Relaxed structures: R-3m CdCN2(01-12) on Fm-3m BaF2(110)

3 cells of CdCN2(01-12) on 2 of BaF2(110), with [20-2-1] along [001]; the film is strained by +0.6% and −4.7% in the plane and +3.4% along its normal. The learned potential PET-MAD placed the film on the substrate, for up to three pairs of terminations. DFT then relaxed up to 6 Å on each side of the interface, with the rest of the substrate held and the rest of the film rigid, and the same atoms of each slab alone.

The strained slab of R-3m CdCN2(01-12) alone (21 C, 21 Cd and 42 N atoms), relaxed in r2SCAN+rVV10:
84
Lattice="0 6.1552 0 -8.7048 0 0 0 0 32" pbc="T T F"
N -2.319 0.405 6.786
N -5.22 2.456 6.786
N -8.122 4.508 6.786
C -1.678 1.311 7.288
C -4.579 3.363 7.288
C -7.481 5.415 7.288
Cd -4.527 0.36 7.367
Cd -7.428 2.412 7.367
Cd -1.625 4.463 7.367
N -6.826 0.186 7.789
N -1.023 2.238 7.789
N -3.924 4.29 7.789
N -4.338 0.627 9.668
N -7.239 2.678 9.668
N -1.436 4.73 9.668
Cd -6.614 0.486 10.175
C -3.707 1.519 10.222
Cd -0.811 2.538 10.175
C -6.608 3.571 10.222
Cd -3.713 4.59 10.175
C -0.805 5.623 10.222
N -0.173 0.362 10.77
N -3.075 2.414 10.77
N -5.977 4.466 10.77
N -6.322 0.856 12.52
N -0.519 2.908 12.52
N -3.421 4.96 12.52
Cd -8.626 0.742 13.084
C -5.726 1.767 13.085
Cd -2.823 2.793 13.084
C -8.627 3.819 13.085
Cd -5.724 4.845 13.084
C -2.824 5.871 13.085
N -2.225 0.624 13.649
N -5.126 2.676 13.649
N -8.028 4.728 13.649
N -8.425 0.961 15.438
N -2.621 3.013 15.438
N -5.523 5.065 15.438
Cd -2.023 0.846 16.002
C -7.828 1.872 16.002
Cd -4.925 2.898 16.002
C -2.024 3.924 16.002
Cd -7.826 4.95 16.002
C -4.926 5.975 16.002
N -4.327 0.729 16.566
N -7.228 2.781 16.566
N -1.425 4.833 16.566
N -1.822 1.066 18.355
N -4.723 3.118 18.355
N -7.625 5.169 18.355
Cd -4.125 0.951 18.919
C -1.225 1.976 18.92
Cd -7.027 3.003 18.919
C -4.127 4.028 18.92
Cd -1.224 5.055 18.919
C -7.028 6.08 18.92
N -6.429 0.834 19.484
N -0.626 2.886 19.484
N -3.527 4.937 19.484
N -3.879 1.321 21.235
N -6.781 3.373 21.235
N -0.978 5.424 21.235
C -0.345 0.169 21.773
Cd -6.141 1.203 21.829
C -3.247 2.22 21.773
Cd -0.338 3.255 21.829
C -6.148 4.272 21.773
Cd -3.239 5.306 21.829
N -8.418 1.066 22.313
N -2.615 3.117 22.313
N -5.516 5.169 22.313
N -5.938 1.486 24.231
N -0.135 3.538 24.231
N -3.036 5.589 24.231
Cd -8.232 1.319 24.628
Cd -2.429 3.371 24.628
Cd -5.331 5.423 24.628
C -2.378 0.365 24.715
C -5.28 2.417 24.715
C -8.181 4.469 24.715
N -1.731 1.279 25.19
N -4.633 3.331 25.19
N -7.535 5.383 25.19
